Relaxed surfaces of ScFe4Ga8 (I4/mmm)

Miller indices refer to the conventional cell with roughly a = 8.6 Å, c = 5.0 Å. A slab's termination, or an adsorbate's site, needn't be the most stable one. Unless it was free, the lattice is the bulk crystal's, which may come from another functional.

A (100) slab (12 Fe, 24 Ga and 3 Sc atoms, net moment 26.6 μB), relaxed in r2SCAN with the first 13 atoms held:
39
Lattice="5.0726 0 0 0 8.5935 0 0 0 26.3316" pbc="T T F"
Ga 2.536 4.297 11.747
Ga 2.536 0 12.205
Fe 1.268 2.148 12.437
Fe 3.804 2.148 12.437
Fe 1.268 6.445 12.437
Fe 3.804 6.445 12.437
Ga 0 4.297 12.668
Ga 0 0 13.126
Ga 2.536 1.459 14.585
Ga 0 2.38 14.585
Sc 2.536 4.297 14.585
Ga 0 6.213 14.585
Ga 2.536 7.135 14.585
Ga 0 0 7.432
Ga 2.536 0 7.802
Ga 0 4.297 7.807
Ga 2.536 4.297 7.972
Fe 1.234 2.09 8.183
Fe 3.838 2.09 8.183
Fe 1.234 6.504 8.183
Fe 3.838 6.504 8.183
Sc 0 0 10.286
Ga 2.536 1.92 10.262
Ga 0 2.889 10.272
Ga 0 5.704 10.272
Ga 2.536 6.673 10.262
Ga 0 0 15.983
Ga 0 4.297 16.471
Fe 1.274 2.154 16.74
Fe 3.798 2.154 16.74
Fe 1.274 6.44 16.74
Fe 3.798 6.44 16.74
Ga 2.536 0 17.058
Ga 2.536 4.297 17.473
Sc 0 0 18.742
Ga 0 2.994 18.947
Ga 0 5.6 18.947
Ga 2.536 1.812 19.033
Ga 2.536 6.781 19.033

A (111) slab (24 Fe, 48 Ga and 6 Sc atoms, net moment 54 μB), relaxed in r2SCAN with the first 29 atoms held:
78
Lattice="9.9789 0 0 -2.5786 9.64 0 0 0 25.9213" pbc="T T F"
Sc 2.411 5.81 10.683
Ga 4.956 1.326 11.344
Ga 7.4 4.51 11.344
Ga 0.361 1.431 11.552
Ga 6.111 8.921 11.552
Fe -0.084 3.895 11.657
Fe 4.906 3.895 11.657
Fe -1.373 8.715 11.657
Fe 3.616 8.715 11.657
Ga -0.529 6.358 11.762
Ga 1.122 8.508 11.762
Ga 2.411 3.28 11.969
Ga 4.855 6.464 11.969
Sc 7.4 1.979 12.63
Ga 2.411 0.679 13.291
Ga 7.367 7.135 13.291
Ga 1.122 5.091 13.499
Ga 2.772 7.241 13.499
Fe 4.906 0.064 13.604
Fe 9.895 0.064 13.604
Fe 3.616 4.884 13.604
Fe 8.606 4.884 13.604
Ga 4.461 2.528 13.709
Ga 6.111 4.678 13.709
Ga -0.134 2.633 13.916
Ga 4.822 9.09 13.916
Sc -0.168 7.789 14.577
Ga 2.378 3.305 15.238
Ga 4.822 6.489 15.238
Ga -0.094 2.506 7.419
Ga 4.956 9.083 7.419
Ga -1.355 6.902 7.546
Ga 0.382 9.165 7.546
Ga 1.933 4.405 7.668
Ga 3.645 6.634 7.668
Ga 5.003 1.492 7.801
Fe 2.351 1.933 7.826
Fe 7.46 1.934 7.789
Ga 7.252 4.422 7.801
Fe 6.14 6.87 7.826
Fe 1.126 6.796 7.867
Sc -2.499 9.579 8.685
Ga -0.032 5.134 9.324
Ga 2.433 8.344 9.324
Ga 3.693 3.142 9.524
Ga 5.319 5.261 9.524
Fe 1.211 2.903 9.745
Fe 6.189 2.909 9.702
Fe 4.909 7.72 9.745
Ga 7.018 0.547 9.8
Ga 8.686 2.719 9.8
Fe -0.066 7.711 9.751
Ga 2.478 0.625 10.007
Ga 7.437 7.084 10.007
Fe 3.612 1.054 15.511
Ga 6.123 1.225 15.481
Ga 7.799 3.409 15.481
Fe 2.308 5.889 15.492
Fe 7.315 5.878 15.511
Fe 8.623 1.041 15.57
Ga 1.135 0.886 15.66
Ga 6.837 8.315 15.66
Ga -0.216 5.263 15.991
Ga 2.26 8.489 15.991
Sc 4.79 3.984 16.542
Fe 1.135 6.789 17.406
Fe 2.43 1.995 17.467
Fe 7.384 1.992 17.521
Ga -0.203 2.771 17.548
Fe 6.101 6.777 17.467
Ga 4.671 9.12 17.548
Ga -1.419 7.029 17.649
Ga 0.244 9.195 17.649
Ga 1.932 4.431 17.681
Ga 3.619 6.629 17.681
Ga 4.88 1.453 17.858
Ga 7.257 4.55 17.858
Sc 9.903 0.058 18.075
